Relaxed structures: Pnma CaMnO3(100) on Fm-3m HfO2(110)

1 cell of CaMnO3(100) on 2 of HfO2(110), with [001] along [001]; the film is strained by −3.8% and −3.9% in the plane and +3.0% along its normal. The learned potential PET-MAD placed the film on the substrate, for up to three pairs of terminations. DFT then relaxed up to 6 Å on each side of the interface, with the rest of the substrate held and the rest of the film rigid, and the same atoms of each slab alone.

The strained slab of Pnma CaMnO3(100) alone (18 Ca, 18 Mn and 54 O atoms), relaxed in r2SCAN+rVV10:
90
Lattice="0 5.0379 0 -7.1247 0 0 0 0 38.4" pbc="T T F"
O -3.423 1.078 7.31
O -0.138 1.077 7.31
Ca -5.343 2.094 7.958
O -1.781 4.235 8.102
O -5.343 4.716 8.248
Mn -3.499 4.761 8.364
Mn -0.063 4.76 8.365
Ca -1.781 2.053 8.573
O -6.875 3.038 9.444
O -3.812 3.038 9.444
O -3.287 0.506 9.95
O -0.275 0.506 9.95
Ca -5.343 4.447 10.698
O -1.781 2.398 10.946
Mn -7.116 2.072 11.022
Mn -3.571 2.072 11.021
O -5.343 1.657 11.111
Ca -1.781 4.627 11.392
O -6.845 3.533 12.165
O -3.842 3.533 12.165
O -3.295 1.012 12.629
O -0.269 1.012 12.63
Ca -5.342 2.111 13.481
O -1.782 4.204 13.683
Mn -3.563 4.565 13.761
Mn -0.001 4.564 13.761
O -5.344 4.926 13.836
Ca -1.784 1.982 14.04
O -6.874 3.096 14.897
O -3.83 3.092 14.896
O -3.312 0.578 15.341
O -0.269 0.572 15.342
Ca -5.346 4.499 16.201
O -1.782 2.407 16.405
Mn -3.563 2.045 16.48
Mn -0.001 2.046 16.48
O -5.344 1.684 16.554
Ca -1.779 4.63 16.76
O -6.857 3.518 17.617
O -3.815 3.513 17.616
O -3.296 1 18.063
O -0.252 0.994 18.062
Ca -5.342 2.111 18.921
O -1.782 4.204 19.122
Mn -3.563 4.565 19.201
Mn -0.001 4.564 19.201
O -5.344 4.926 19.275
Ca -1.784 1.982 19.479
O -6.874 3.096 20.337
O -3.83 3.092 20.335
O -3.312 0.578 20.781
O -0.269 0.572 20.782
Ca -5.346 4.499 21.641
O -1.782 2.407 21.845
Mn -3.563 2.045 21.92
Mn -0.001 2.046 21.92
O -5.344 1.684 21.993
Ca -1.779 4.63 22.2
O -6.857 3.518 23.056
O -3.815 3.513 23.056
O -3.296 1 23.503
O -0.252 0.994 23.501
Ca -5.342 2.111 24.36
O -1.782 4.204 24.562
Mn -3.563 4.565 24.64
Mn -0.001 4.564 24.641
O -5.344 4.926 24.715
Ca -1.784 1.982 24.919
O -6.857 3.095 25.778
O -3.832 3.097 25.78
O -3.313 0.589 26.218
O -0.253 0.589 26.218
Ca -5.344 4.522 27.039
O -1.782 2.428 27.268
Mn -3.564 2.05 27.386
Mn 0 2.05 27.386
O -5.344 1.708 27.508
Ca -1.782 4.694 27.638
O -6.912 3.595 28.422
O -3.776 3.595 28.423
O -3.286 1.043 28.995
O -0.278 1.043 28.995
Ca -5.344 2.156 29.955
Mn -7.084 4.48 30.017
Mn -3.604 4.48 30.018
O -5.344 5.037 30.283
O -1.782 4.683 30.436
Ca -1.782 2.045 30.652
O -7.007 3.112 31.105
O -3.683 3.111 31.106
